Relaxed surfaces of BiFeO3 (R3c)

Miller indices refer to the conventional cell with roughly a = 5.6 Å, c = 13.9 Å. A slab's termination, or an adsorbate's site, needn't be the most stable one. Unless it was free, the lattice is the bulk crystal's, which may come from another functional.

A (02-21) slab (16 Bi, 16 Fe and 48 O atoms), relaxed in r2SCAN+U with the first 32 atoms held:
80
Lattice="2.7933 9.4106 0 -11.1733 0 0 0 0 23.5424" pbc="T T F"
O -7.248 3.998 8.157
O -1.661 3.998 8.157
Fe -5.587 3.021 8.525
Fe 0 3.021 8.525
O -9.669 1.548 8.714
O -4.082 1.548 8.714
O -8.752 6.175 9.165
O -3.165 6.175 9.165
Bi -5.587 6.848 9.19
Bi 0 6.848 9.19
O -6.719 1.438 9.349
O -1.132 1.438 9.349
Fe -8.38 0.461 9.716
Fe -2.793 0.461 9.716
O -7.091 8.399 9.906
O -1.504 8.399 9.906
O -5.215 3.615 10.357
O 0.372 3.615 10.357
Bi -8.38 4.288 10.382
Bi -2.793 4.288 10.382
O -4.454 8.289 10.54
O 1.132 8.289 10.54
Fe -8.38 7.312 10.908
Fe -2.793 7.312 10.908
O -6.876 5.839 11.098
O -1.289 5.839 11.098
O -8.752 1.055 11.548
O -3.165 1.055 11.548
Bi -5.587 1.728 11.574
Bi 0 1.728 11.574
O -3.926 5.729 11.732
O 1.661 5.729 11.732
O -7.834 4.41 5.69
O -2.248 4.408 5.691
Bi -5.651 5.001 5.718
Bi -0.066 5.002 5.718
O -9.468 0.029 5.923
O -3.884 0.03 5.924
O -4.17 6.76 6.174
O 1.415 6.761 6.173
Fe -5.568 8.083 6.337
Fe 0.018 8.085 6.337
O -6.044 1.989 6.748
O -0.457 1.989 6.748
Bi -8.158 2.549 6.766
Bi -2.571 2.548 6.767
O -6.738 6.559 6.799
O -1.155 6.561 6.798
Fe -8.477 5.666 7.215
Fe -2.89 5.666 7.216
O -4.504 4.299 7.402
O 1.083 4.301 7.401
Bi -10.941 0.122 7.653
Bi -5.356 0.122 7.655
O -5.159 8.703 8.059
O 0.427 8.703 8.059
Fe -5.568 4.782 12.261
Fe 0.019 4.78 12.259
O -7.087 3.267 12.382
O -1.501 3.268 12.382
O -8.01 7.922 12.739
O -2.422 7.921 12.74
Bi -5.528 8.558 12.73
Bi 0.061 8.558 12.728
O -9.993 3.171 12.874
O -4.406 3.173 12.875
Fe -8.452 2.132 13.171
Fe -2.866 2.134 13.171
O -6.881 0.71 13.531
O -1.294 0.711 13.529
O -6.047 5.907 13.748
O -0.458 5.904 13.749
Bi -8.118 6.056 14.012
Bi -2.529 6.056 14.011
O -9.422 0.625 14.068
O -3.836 0.627 14.067
Fe -8.244 9.162 14.322
Fe -2.655 9.161 14.323
O -8.335 7.665 15.35
O -2.738 7.665 15.352

A (02-21) slab with H2O added as an adsorbate (16 Bi, 16 Fe, 2 H and 49 O atoms), relaxed in r2SCAN+U with the first 26 atoms held:
83
Lattice="2.7933 9.4106 0 -11.1733 0 0 0 0 23.5424" pbc="T T F"
O -7.834 4.41 5.69
O -2.248 4.408 5.691
Bi -5.651 5.001 5.718
Bi -0.066 5.002 5.718
O -9.468 0.029 5.923
O -3.884 0.03 5.924
O -4.17 6.76 6.174
O 1.415 6.761 6.173
Fe -5.568 8.083 6.337
Fe 0.018 8.085 6.337
O -6.044 1.989 6.748
O -0.457 1.989 6.748
Bi -8.158 2.549 6.766
Bi -2.571 2.548 6.767
O -6.738 6.559 6.799
O -1.155 6.561 6.798
Fe -8.477 5.666 7.215
Fe -2.89 5.666 7.216
O -4.504 4.299 7.402
O 1.083 4.301 7.401
Bi -10.941 0.122 7.653
Bi -5.356 0.122 7.655
O -5.159 8.703 8.059
O 0.427 8.703 8.059
O -7.248 3.998 8.157
O -1.661 3.998 8.157
Fe -5.584 3.035 8.523
Fe -0.003 3.021 8.539
O -4.03 1.6 8.644
O -9.613 1.601 8.652
O -8.72 6.191 9.11
O -3.143 6.172 9.109
Bi -5.55 6.805 9.313
Bi 0.044 6.807 9.299
O -6.692 1.503 9.373
O -1.099 1.496 9.363
Fe -8.306 0.456 9.638
Fe -2.695 0.476 9.628
O -7.058 8.409 9.865
O -1.472 8.396 9.86
O -5.184 3.669 10.31
O 0.399 3.698 10.304
Bi -8.355 4.3 10.412
Bi -2.723 4.315 10.394
O -4.458 8.249 10.613
O 1.129 8.251 10.618
Fe -8.3 7.337 10.848
Fe -2.74 7.335 10.835
O -6.802 5.867 11.092
O -1.239 5.867 11.077
O -8.618 1.015 11.518
O -3.099 0.996 11.497
Bi -5.677 1.801 11.493
Bi 0.097 1.848 11.566
O -9.434 5.781 11.729
O -3.86 5.761 11.72
Fe -5.483 4.749 12.135
Fe 0.063 4.807 12.246
O -7.058 3.314 12.254
O -1.453 3.328 12.356
O -7.923 7.919 12.723
O -2.347 7.971 12.706
Bi 0.135 8.617 12.709
Bi -5.467 8.739 12.749
O -4.362 3.225 12.8
O -9.917 3.269 12.786
Fe -2.846 2.149 13.081
O -1.219 0.782 13.451
Fe -8.355 2.353 13.48
O -6.82 0.813 13.577
O -0.342 5.914 13.755
O -6.139 5.588 13.887
Bi -8.401 6.06 13.984
Bi -2.421 6.153 13.993
O -9.429 0.743 14.073
O -3.764 0.727 14.068
Fe -8.215 9.186 14.258
Fe -2.571 9.247 14.288
H -6.131 4.843 14.515
O -7.932 3.522 14.948
O -8.552 7.719 15.292
O -2.612 7.751 15.337
H -8.338 3.285 15.788

A (02-21) slab with H2O added as an adsorbate (16 Bi, 16 Fe, 2 H and 49 O atoms), relaxed in r2SCAN+U with the first 26 atoms held:
83
Lattice="2.7933 9.4106 0 -11.1733 0 0 0 0 23.5424" pbc="T T F"
O -7.834 4.41 5.69
O -2.248 4.408 5.691
Bi -5.651 5.001 5.718
Bi -0.066 5.002 5.718
O -9.468 0.029 5.923
O -3.884 0.03 5.924
O -4.17 6.76 6.174
O 1.415 6.761 6.173
Fe -5.568 8.083 6.337
Fe 0.018 8.085 6.337
O -6.044 1.989 6.748
O -0.457 1.989 6.748
Bi -8.158 2.549 6.766
Bi -2.571 2.548 6.767
O -6.738 6.559 6.799
O -1.155 6.561 6.798
Fe -8.477 5.666 7.215
Fe -2.89 5.666 7.216
O -4.504 4.299 7.402
O 1.083 4.301 7.401
Bi -10.941 0.122 7.653
Bi -5.356 0.122 7.655
O -5.159 8.703 8.059
O 0.427 8.703 8.059
O -7.248 3.998 8.157
O -1.661 3.998 8.157
Fe -5.595 3.027 8.537
Fe 0.006 3.039 8.511
O -9.618 1.59 8.655
O -4.027 1.598 8.653
O -8.738 6.168 9.121
O -3.137 6.204 9.096
Bi -5.549 6.792 9.303
Bi 0.029 6.792 9.321
O -6.679 1.487 9.367
O -1.115 1.505 9.374
Fe -8.278 0.458 9.63
Fe -2.722 0.456 9.636
O -7.063 8.403 9.85
O -1.463 8.404 9.886
O -5.198 3.68 10.313
O 0.44 3.674 10.28
Bi -8.357 4.319 10.426
Bi -2.76 4.306 10.399
O -4.47 8.24 10.619
O 1.13 8.253 10.629
Fe -8.31 7.331 10.838
Fe -2.724 7.325 10.849
O -6.821 5.87 11.072
O -1.219 5.87 11.08
Bi -0.006 1.81 11.435
O -8.61 0.998 11.517
O -3.068 0.996 11.538
Bi -5.554 1.861 11.551
O -3.845 5.773 11.706
O -9.458 5.766 11.765
O -1.457 3.263 12.174
Fe -5.502 4.828 12.26
Fe 0.048 4.778 12.272
O -7.034 3.338 12.384
O -7.887 7.941 12.69
O -2.409 7.951 12.736
Bi -5.402 8.616 12.737
Bi 0.134 8.662 12.72
O -9.937 3.219 12.804
O -4.306 3.261 12.795
Fe -8.424 2.149 13.122
Fe -2.778 2.233 13.263
O -1.207 0.738 13.477
O -6.799 0.808 13.539
O -5.957 5.914 13.754
O -0.691 5.465 13.894
Bi -8.037 6.108 13.978
Bi -2.706 6.163 14.037
O -9.357 0.711 14.071
O -3.768 0.741 14.081
Fe -8.147 9.194 14.24
Fe -2.574 9.254 14.304
H -1.244 3.987 14.583
O -1.933 3.318 14.894
O -8.262 7.719 15.308
O -2.667 7.794 15.383
H -1.584 2.836 15.649

A (02-21) slab with H2O added as an adsorbate (16 Bi, 16 Fe, 2 H and 49 O atoms), relaxed in r2SCAN+U with the first 24 atoms held:
83
Lattice="2.7933 9.4106 0 -11.1733 0 0 0 0 23.5424" pbc="T T F"
O -8.335 7.665 5.692
O -2.738 7.665 5.69
Fe -8.244 9.162 6.72
Fe -2.655 9.161 6.719
O -9.422 0.625 6.974
O -3.836 0.627 6.975
Bi -8.118 6.056 7.031
Bi -2.529 6.056 7.031
O -6.047 5.907 7.294
O -0.458 5.904 7.294
O -6.881 0.71 7.511
O -1.294 0.711 7.513
Fe -8.452 2.132 7.872
Fe -2.866 2.134 7.871
O -9.993 3.171 8.168
O -4.406 3.173 8.168
O -8.01 7.922 8.303
O -2.422 7.921 8.302
Bi -5.528 8.558 8.313
Bi 0.061 8.558 8.314
O -7.087 3.267 8.66
O -1.501 3.268 8.66
Fe -5.568 4.782 8.781
Fe 0.019 4.78 8.783
O 1.678 5.708 9.291
O -3.949 5.746 9.37
O -8.704 0.983 9.51
O -3.101 0.979 9.523
Bi -5.634 1.781 9.48
Bi -0.047 1.778 9.467
O -6.888 5.794 9.961
O -1.294 5.819 9.971
Fe -8.364 7.25 10.157
Fe -2.739 7.296 10.187
O -4.47 8.226 10.409
O 1.087 8.174 10.416
Bi -8.457 4.217 10.62
O 0.333 3.618 10.749
Bi -2.846 4.267 10.659
O -5.238 3.611 10.755
O -7.084 8.336 11.115
O -1.476 8.358 11.186
Fe -8.282 0.416 11.382
Fe -2.734 0.393 11.391
O -1.092 1.396 11.593
O -6.714 1.464 11.552
Bi -5.548 6.718 11.646
Bi 0.018 6.724 11.753
O -8.806 6.065 11.918
O -3.17 6.123 11.97
O -9.602 1.553 12.425
O -4.021 1.514 12.467
Fe -5.761 2.925 12.503
Fe -0.155 2.95 12.527
O -7.538 3.799 12.844
O -1.894 3.856 12.83
O -5.162 8.642 12.942
O 0.545 8.619 12.951
Bi -10.965 0 13.199
Bi -2.489 9.409 13.479
O 0.934 4.147 13.714
O -4.654 4.171 13.676
Fe -8.488 5.492 13.81
Fe -2.879 5.673 13.89
O -6.732 6.379 14.13
O -6.195 1.837 14.229
O -0.654 1.813 14.219
Bi -8.316 2.41 14.35
Bi -2.771 2.522 14.322
O -1.114 6.565 14.253
Fe -5.636 7.937 14.597
Fe 0.222 8.098 14.734
O 1.451 6.586 14.823
O -4.195 6.718 14.886
O -6.9 9.13 15.132
O -1.074 9.374 15.08
O -2.284 4.437 15.328
O -7.833 4.296 15.351
Bi -5.695 4.924 15.36
Bi -0.098 5.013 15.376
H -0.995 0.634 15.686
H -8.501 8.822 15.869
O 1.716 9.1 15.929

A (02-21) slab with H2O added as an adsorbate (16 Bi, 16 Fe, 2 H and 49 O atoms), relaxed in r2SCAN+U with the first 24 atoms held:
83
Lattice="2.7933 9.4106 0 -11.1733 0 0 0 0 23.5424" pbc="T T F"
O -8.335 7.665 5.692
O -2.738 7.665 5.69
Fe -8.244 9.162 6.72
Fe -2.655 9.161 6.719
O -9.422 0.625 6.974
O -3.836 0.627 6.975
Bi -8.118 6.056 7.031
Bi -2.529 6.056 7.031
O -6.047 5.907 7.294
O -0.458 5.904 7.294
O -6.881 0.71 7.511
O -1.294 0.711 7.513
Fe -8.452 2.132 7.872
Fe -2.866 2.134 7.871
O -9.993 3.171 8.168
O -4.406 3.173 8.168
O -8.01 7.922 8.303
O -2.422 7.921 8.302
Bi -5.528 8.558 8.313
Bi 0.061 8.558 8.314
O -7.087 3.267 8.66
O -1.501 3.268 8.66
Fe -5.568 4.782 8.781
Fe 0.019 4.78 8.783
O 1.653 5.718 9.338
O -3.949 5.731 9.361
O -8.696 0.981 9.52
O -3.107 0.981 9.519
Bi -5.636 1.783 9.485
Bi -0.05 1.779 9.481
O -1.309 5.806 9.947
O -6.896 5.802 9.956
Fe -8.347 7.269 10.168
Fe -2.75 7.283 10.174
O -4.479 8.209 10.394
O 1.1 8.191 10.386
Bi -8.452 4.235 10.652
Bi -2.861 4.241 10.656
O -5.237 3.612 10.769
O 0.342 3.614 10.779
O -7.076 8.339 11.151
O -1.483 8.346 11.158
Fe -8.289 0.414 11.395
Fe -2.704 0.395 11.385
O -1.095 1.42 11.579
O -6.699 1.451 11.588
Bi -5.541 6.71 11.653
Bi 0.02 6.704 11.673
O -8.791 6.079 11.949
O -3.175 6.088 11.953
O -9.611 1.523 12.472
O -3.989 1.522 12.48
Fe -0.168 2.928 12.534
Fe -5.774 2.956 12.53
O -7.518 3.845 12.855
O -1.921 3.813 12.855
O -5.082 8.607 12.908
O 0.535 8.596 12.891
Bi -8.098 9.362 13.339
Bi -5.294 0.035 13.444
O -4.64 4.189 13.711
O 0.908 4.149 13.789
Fe -8.488 5.577 13.858
Fe -2.868 5.597 13.861
O -0.675 1.735 14.217
O -6.166 1.86 14.243
O -6.712 6.463 14.169
O -1.129 6.506 14.164
Bi -8.328 2.462 14.388
Bi -2.784 2.459 14.358
Fe -5.531 7.972 14.598
Fe 0.08 7.977 14.587
O -4.139 6.705 14.886
O 1.485 6.739 14.855
O -6.68 9.305 15.074
O -1.016 9.362 15.069
O -7.826 4.382 15.358
O -2.216 4.394 15.354
Bi -5.688 4.975 15.382
Bi -0.108 4.997 15.468
H 0.078 2.066 15.552
O 0.55 2.513 16.323
H -10.427 1.812 16.951

A (02-21) slab with H2O added as an adsorbate (16 Bi, 16 Fe, 2 H and 49 O atoms), relaxed in r2SCAN+U with the first 26 atoms held:
83
Lattice="2.7933 9.4106 0 -11.1733 0 0 0 0 23.5424" pbc="T T F"
O -7.834 4.41 5.69
O -2.248 4.408 5.691
Bi -5.651 5.001 5.718
Bi -0.066 5.002 5.718
O -9.468 0.029 5.923
O -3.884 0.03 5.924
O -4.17 6.76 6.174
O 1.415 6.761 6.173
Fe -5.568 8.083 6.337
Fe 0.018 8.085 6.337
O -6.044 1.989 6.748
O -0.457 1.989 6.748
Bi -8.158 2.549 6.766
Bi -2.571 2.548 6.767
O -6.738 6.559 6.799
O -1.155 6.561 6.798
Fe -8.477 5.666 7.215
Fe -2.89 5.666 7.216
O -4.504 4.299 7.402
O 1.083 4.301 7.401
Bi -10.941 0.122 7.653
Bi -5.356 0.122 7.655
O -5.159 8.703 8.059
O 0.427 8.703 8.059
O -7.248 3.998 8.157
O -1.661 3.998 8.157
Fe -5.59 3.034 8.529
Fe 0.001 3.038 8.533
O -4.037 1.597 8.649
O -9.628 1.588 8.668
O -8.711 6.177 9.108
O -3.147 6.18 9.106
Bi -5.546 6.792 9.325
Bi 0.033 6.768 9.292
O -6.697 1.489 9.361
O -1.138 1.516 9.402
Fe -8.292 0.441 9.648
Fe -2.733 0.455 9.623
O -1.468 8.378 9.837
O -7.056 8.418 9.88
O -5.205 3.679 10.309
O 0.434 3.724 10.276
Bi -8.339 4.333 10.411
Bi -2.733 4.316 10.416
O -4.47 8.231 10.641
O 1.129 8.244 10.611
Fe -2.728 7.335 10.849
Fe -8.283 7.328 10.875
O -6.795 5.878 11.088
O -1.209 5.869 11.054
O -3.179 0.931 11.519
Bi 0.051 1.824 11.477
Bi -5.631 1.857 11.503
O -8.564 1.011 11.551
O -9.433 5.784 11.7
O -3.801 5.765 11.732
O -1.432 3.289 12.294
Fe -5.457 4.825 12.285
Fe 0.117 4.813 12.264
O -7.027 3.349 12.409
Bi 0.212 8.533 12.648
O -7.946 7.945 12.742
O -2.304 7.996 12.706
O -4.304 3.214 12.779
O -9.897 3.252 12.799
Bi -5.439 8.638 12.82
Fe -2.808 2.106 13.06
Fe -8.399 2.175 13.158
O -1.159 0.744 13.253
O -6.776 0.777 13.608
O -0.393 5.882 13.749
O -5.91 5.917 13.765
Bi -7.973 6.152 14.029
Bi -2.443 6.178 14.021
O -9.396 0.743 14.074
O -3.6 0.736 14.232
Fe -2.464 9.278 14.284
Fe -8.227 9.305 14.407
O -8.044 7.74 15.372
O -2.522 7.799 15.352
H -2.2 0.586 15.482
O -1.315 0.514 15.908
H 1.423 9.213 16.557

A (02-21) slab with H2O added as an adsorbate (16 Bi, 16 Fe, 2 H and 49 O atoms), relaxed in r2SCAN+U with the first 24 atoms held:
83
Lattice="2.7933 9.4106 0 -11.1733 0 0 0 0 23.5424" pbc="T T F"
O -8.335 7.665 5.692
O -2.738 7.665 5.69
Fe -8.244 9.162 6.72
Fe -2.655 9.161 6.719
O -9.422 0.625 6.974
O -3.836 0.627 6.975
Bi -8.118 6.056 7.031
Bi -2.529 6.056 7.031
O -6.047 5.907 7.294
O -0.458 5.904 7.294
O -6.881 0.71 7.511
O -1.294 0.711 7.513
Fe -8.452 2.132 7.872
Fe -2.866 2.134 7.871
O -9.993 3.171 8.168
O -4.406 3.173 8.168
O -8.01 7.922 8.303
O -2.422 7.921 8.302
Bi -5.528 8.558 8.313
Bi 0.061 8.558 8.314
O -7.087 3.267 8.66
O -1.501 3.268 8.66
Fe -5.568 4.782 8.781
Fe 0.019 4.78 8.783
O -3.923 5.714 9.345
O 1.672 5.74 9.299
O -8.69 0.991 9.523
O -3.121 0.982 9.508
Bi -5.624 1.781 9.466
Bi -0.061 1.78 9.47
O -6.875 5.815 9.949
O -1.289 5.803 9.987
Fe -8.359 7.298 10.185
Fe -2.766 7.26 10.154
O -4.479 8.18 10.403
O 1.093 8.228 10.439
Bi -8.443 4.256 10.612
O -5.274 3.611 10.741
O 0.363 3.632 10.706
Bi -2.825 4.247 10.678
O -7.039 8.338 11.113
O -1.51 8.366 11.128
Fe -8.44 0.406 11.407
Fe -2.715 0.451 11.401
O -6.679 1.32 11.634
O -1.173 1.53 11.568
Bi -5.575 6.711 11.639
Bi 0.007 6.767 11.732
O -8.767 6.114 11.911
O -3.179 6.109 11.963
O -4.055 1.567 12.395
O -9.613 1.562 12.466
Fe -0.061 2.917 12.466
Fe -5.707 2.961 12.518
O -7.473 3.833 12.814
O -1.862 3.89 12.852
O -5.084 8.649 12.951
O 0.398 8.681 13.006
Bi -5.514 0.014 13.108
O 1.019 4.212 13.593
O -4.636 4.183 13.698
Bi -11.032 0.056 13.793
Fe -8.467 5.525 13.793
Fe -2.876 5.628 13.876
O -6.191 1.82 14.205
O -6.726 6.466 14.198
O -1.1 6.456 14.215
O -0.499 2.042 14.263
Bi -8.281 2.432 14.319
Bi -2.668 2.526 14.303
Fe -5.54 7.96 14.623
Fe 0.127 8.01 14.729
O 1.435 6.557 14.85
O -4.154 6.705 14.895
O -6.644 9.295 15.241
O -7.805 4.335 15.33
Bi -0.055 4.904 15.292
O -1.434 9.018 15.276
O -2.322 4.366 15.353
Bi -5.684 4.956 15.378
O 1.459 9.186 15.62
H -4.185 0.253 15.984
H 2.006 8.724 16.267

A (02-21) slab (16 Bi, 16 Fe and 48 O atoms), relaxed in r2SCAN+U with the first 24 atoms held:
80
Lattice="2.7933 9.4106 0 -11.1733 0 0 0 0 23.5424" pbc="T T F"
O -8.335 7.665 5.692
O -2.738 7.665 5.69
Fe -8.244 9.162 6.72
Fe -2.655 9.161 6.719
O -9.422 0.625 6.974
O -3.836 0.627 6.975
Bi -8.118 6.056 7.031
Bi -2.529 6.056 7.031
O -6.047 5.907 7.294
O -0.458 5.904 7.294
O -6.881 0.71 7.511
O -1.294 0.711 7.513
Fe -8.452 2.132 7.872
Fe -2.866 2.134 7.871
O -9.993 3.171 8.168
O -4.406 3.173 8.168
O -8.01 7.922 8.303
O -2.422 7.921 8.302
Bi -5.528 8.558 8.313
Bi 0.061 8.558 8.314
O -7.087 3.267 8.66
O -1.501 3.268 8.66
Fe -5.568 4.782 8.781
Fe 0.019 4.78 8.783
O 1.65 5.723 9.346
O -3.942 5.727 9.351
O -8.696 0.979 9.52
O -3.108 0.981 9.521
Bi -5.637 1.78 9.482
Bi -0.05 1.778 9.48
O -6.893 5.807 9.952
O -1.306 5.808 9.951
Fe -8.34 7.279 10.176
Fe -2.754 7.282 10.175
O -4.484 8.202 10.392
O 1.1 8.198 10.393
Bi -8.449 4.239 10.648
Bi -2.862 4.241 10.646
O -5.237 3.612 10.767
O 0.347 3.614 10.764
O -7.071 8.341 11.162
O -1.485 8.342 11.163
Fe -8.289 0.402 11.392
Fe -2.702 0.401 11.393
O -6.696 1.443 11.584
O -1.106 1.439 11.585
Bi -5.556 6.71 11.658
Bi 0.028 6.71 11.663
O -8.775 6.086 11.948
O -3.187 6.086 11.949
O -9.589 1.524 12.478
O -4 1.522 12.48
Fe -5.758 2.946 12.524
Fe -0.171 2.946 12.522
O -7.51 3.834 12.858
O -1.926 3.832 12.854
O -5.065 8.598 12.906
O 0.522 8.599 12.91
Bi -10.884 0.024 13.428
Bi -5.295 0.024 13.43
O -4.655 4.189 13.714
O 0.93 4.193 13.708
Fe -2.908 5.565 13.85
Fe -8.493 5.567 13.851
O -6.194 1.842 14.241
O -0.608 1.843 14.24
O -6.728 6.472 14.187
O -1.142 6.475 14.188
Bi -8.312 2.442 14.369
Bi -2.726 2.443 14.37
Fe -5.523 7.967 14.596
Fe 0.065 7.969 14.6
O -4.148 6.691 14.888
O 1.44 6.692 14.889
O -6.624 9.34 15.078
O -1.039 9.341 15.08
O -7.841 4.377 15.358
O -2.253 4.378 15.356
Bi -5.703 4.971 15.389
Bi -0.115 4.972 15.386

A (02-21) slab with NH3 added as an adsorbate (16 Bi, 16 Fe, 3 H, 1 N and 48 O atoms), relaxed in r2SCAN+U with the first 24 atoms held:
84
Lattice="2.7933 9.4106 0 -11.1733 0 0 0 0 23.5424" pbc="T T F"
O -8.335 7.665 5.692
O -2.738 7.665 5.69
Fe -8.244 9.162 6.72
Fe -2.655 9.161 6.719
O -9.422 0.625 6.974
O -3.836 0.627 6.975
Bi -8.118 6.056 7.031
Bi -2.529 6.056 7.031
O -6.047 5.907 7.294
O -0.458 5.904 7.294
O -6.881 0.71 7.511
O -1.294 0.711 7.513
Fe -8.452 2.132 7.872
Fe -2.866 2.134 7.871
O -9.993 3.171 8.168
O -4.406 3.173 8.168
O -8.01 7.922 8.303
O -2.422 7.921 8.302
Bi -5.528 8.558 8.313
Bi 0.061 8.558 8.314
O -7.087 3.267 8.66
O -1.501 3.268 8.66
Fe -5.568 4.782 8.781
Fe 0.019 4.78 8.783
O 1.676 5.711 9.293
O -3.943 5.742 9.367
O -8.701 0.981 9.511
O -3.105 0.979 9.521
Bi -5.635 1.781 9.478
Bi -0.049 1.775 9.465
O -6.885 5.796 9.958
O -1.288 5.821 9.978
Fe -8.361 7.255 10.16
Fe -2.741 7.292 10.186
O -4.47 8.22 10.411
O 1.087 8.176 10.422
Bi -8.457 4.221 10.616
O 0.337 3.617 10.743
Bi -2.849 4.263 10.661
O -5.235 3.611 10.757
O -7.079 8.333 11.119
O -1.477 8.358 11.182
Fe -8.291 0.411 11.382
Fe -2.737 0.399 11.392
O -1.102 1.402 11.581
O -6.717 1.462 11.557
Bi -5.554 6.719 11.646
Bi 0.015 6.731 11.746
O -8.802 6.068 11.913
O -3.171 6.116 11.972
O -9.607 1.541 12.425
O -4.026 1.519 12.468
Fe -5.754 2.928 12.505
Fe -0.154 2.944 12.512
O -7.531 3.81 12.843
O -1.896 3.854 12.839
O -5.156 8.639 12.944
O 0.524 8.638 12.97
Bi -10.963 0.015 13.253
Bi -5.309 0 13.46
O 0.937 4.142 13.695
O -4.654 4.177 13.682
Fe -8.488 5.497 13.803
Fe -2.897 5.648 13.89
O -6.741 6.396 14.145
O -6.205 1.838 14.228
O -0.634 1.822 14.199
Bi -8.319 2.418 14.342
Bi -2.739 2.494 14.323
O -1.131 6.545 14.258
Fe -5.639 7.952 14.602
Fe 0.168 8.088 14.726
O 1.437 6.574 14.808
O -4.204 6.715 14.893
O -6.867 9.186 15.13
O -1.143 9.35 15.099
O -2.29 4.41 15.339
O -7.841 4.304 15.357
Bi -5.7 4.933 15.359
Bi -0.098 4.992 15.353
H 2.528 9.014 16.022
N 1.532 8.913 16.279
H -1.574 0.379 16.68
H 1.508 8.214 17.014

A (02-21) slab with NH3 added as an adsorbate (16 Bi, 16 Fe, 3 H, 1 N and 48 O atoms), relaxed in r2SCAN+U with the first 24 atoms held:
84
Lattice="2.7933 9.4106 0 -11.1733 0 0 0 0 23.5424" pbc="T T F"
O -8.335 7.665 5.692
O -2.738 7.665 5.69
Fe -8.244 9.162 6.72
Fe -2.655 9.161 6.719
O -9.422 0.625 6.974
O -3.836 0.627 6.975
Bi -8.118 6.056 7.031
Bi -2.529 6.056 7.031
O -6.047 5.907 7.294
O -0.458 5.904 7.294
O -6.881 0.71 7.511
O -1.294 0.711 7.513
Fe -8.452 2.132 7.872
Fe -2.866 2.134 7.871
O -9.993 3.171 8.168
O -4.406 3.173 8.168
O -8.01 7.922 8.303
O -2.422 7.921 8.302
Bi -5.528 8.558 8.313
Bi 0.061 8.558 8.314
O -7.087 3.267 8.66
O -1.501 3.268 8.66
Fe -5.568 4.782 8.781
Fe 0.019 4.78 8.783
O -3.932 5.719 9.337
O 1.644 5.732 9.353
O -8.693 0.98 9.521
O -3.108 0.985 9.524
Bi -5.636 1.778 9.477
Bi -0.05 1.781 9.49
O -6.891 5.808 9.947
O -1.31 5.804 9.952
Fe -8.342 7.289 10.178
Fe -2.757 7.279 10.174
O -4.488 8.194 10.391
O 1.11 8.218 10.393
Bi -8.445 4.249 10.65
Bi -2.865 4.236 10.638
O -5.237 3.611 10.76
O 0.347 3.619 10.76
O -7.07 8.349 11.163
O -1.481 8.336 11.158
Fe -8.286 0.398 11.39
Fe -2.692 0.407 11.396
O -6.685 1.431 11.586
O -1.098 1.448 11.6
Bi -5.568 6.708 11.664
Bi 0.027 6.707 11.653
O -8.756 6.099 11.948
O -3.202 6.085 11.936
O -9.582 1.527 12.472
O -3.996 1.526 12.488
Fe -5.75 2.942 12.522
Fe -0.142 2.972 12.535
O -7.494 3.833 12.854
O -1.917 3.837 12.866
O -5.06 8.595 12.909
O 0.521 8.609 12.918
Bi -10.887 0.038 13.425
Bi -5.31 0.026 13.417
O -4.65 4.198 13.698
O 0.978 4.2 13.686
Fe -8.513 5.553 13.846
Fe -2.908 5.568 13.831
O -1.119 6.432 14.089
O -6.192 1.844 14.241
O -0.586 1.867 14.25
O -6.72 6.467 14.189
Bi -8.322 2.452 14.36
Bi -2.708 2.463 14.366
Fe 0.05 7.938 14.583
Fe -5.52 7.966 14.6
O -4.118 6.711 14.911
O 1.432 6.679 14.906
O -6.623 9.337 15.079
O -1.098 9.264 15.123
O -7.833 4.374 15.363
O -2.295 4.399 15.372
Bi -5.708 4.961 15.376
Bi -0.127 4.997 15.422
H -1.512 7.861 16.648
H -2.331 6.454 16.76
N -1.441 6.897 16.981
H -1.326 6.909 17.988

A (02-21) slab with NH3 added as an adsorbate (16 Bi, 16 Fe, 3 H, 1 N and 48 O atoms), relaxed in r2SCAN+U with the first 26 atoms held:
84
Lattice="2.7933 9.4106 0 -11.1733 0 0 0 0 23.5424" pbc="T T F"
O -7.834 4.41 5.69
O -2.248 4.408 5.691
Bi -5.651 5.001 5.718
Bi -0.066 5.002 5.718
O -9.468 0.029 5.923
O -3.884 0.03 5.924
O -4.17 6.76 6.174
O 1.415 6.761 6.173
Fe -5.568 8.083 6.337
Fe 0.018 8.085 6.337
O -6.044 1.989 6.748
O -0.457 1.989 6.748
Bi -8.158 2.549 6.766
Bi -2.571 2.548 6.767
O -6.738 6.559 6.799
O -1.155 6.561 6.798
Fe -8.477 5.666 7.215
Fe -2.89 5.666 7.216
O -4.504 4.299 7.402
O 1.083 4.301 7.401
Bi -10.941 0.122 7.653
Bi -5.356 0.122 7.655
O -5.159 8.703 8.059
O 0.427 8.703 8.059
O -7.248 3.998 8.157
O -1.661 3.998 8.157
Fe -5.584 3.031 8.52
Fe -0.005 3.022 8.537
O -9.613 1.602 8.657
O -4.038 1.591 8.653
O -8.718 6.193 9.093
O -3.161 6.166 9.117
Bi -5.602 6.773 9.261
Bi 0.058 6.792 9.305
O -6.712 1.502 9.404
O -1.098 1.49 9.364
Fe -2.693 0.462 9.628
Fe -8.326 0.461 9.65
O -7.072 8.404 9.802
O -1.481 8.396 9.858
O -5.155 3.669 10.294
O 0.398 3.675 10.314
Bi -8.351 4.333 10.397
Bi -2.725 4.304 10.416
O -4.517 8.218 10.639
O 1.114 8.245 10.625
Fe -2.736 7.315 10.814
Fe -8.302 7.366 10.878
O -6.798 5.895 11.055
O -1.219 5.872 11.061
O -3.083 0.997 11.504
Bi -5.606 1.854 11.481
O -8.682 0.99 11.601
Bi 0.077 1.85 11.555
O -9.44 5.785 11.693
O -3.809 5.764 11.753
O -7.022 3.363 12.268
Fe -5.474 4.817 12.255
Fe 0.081 4.829 12.282
O -1.442 3.322 12.387
O -7.774 8.181 12.584
Bi -5.472 8.572 12.639
O -2.395 7.987 12.684
Bi 0.069 8.588 12.715
O -9.899 3.232 12.817
O -4.321 3.233 12.796
Fe -2.824 2.131 13.109
Fe -8.278 2.35 13.393
O -1.255 0.723 13.538
O -6.906 0.853 13.631
O -0.447 5.923 13.741
O -6.022 5.792 13.776
O -3.819 0.711 14.046
Bi -2.528 6.142 13.985
Bi -8.091 5.83 14.054
Fe -8.258 9.063 14.239
Fe -2.649 9.259 14.253
O -9.455 0.769 14.422
N -7.945 3.565 15.026
H -8.947 0.57 15.217
O -8.26 7.595 15.287
O -2.747 7.773 15.306
H -7.017 3.453 15.429
H -8.615 3.442 15.781
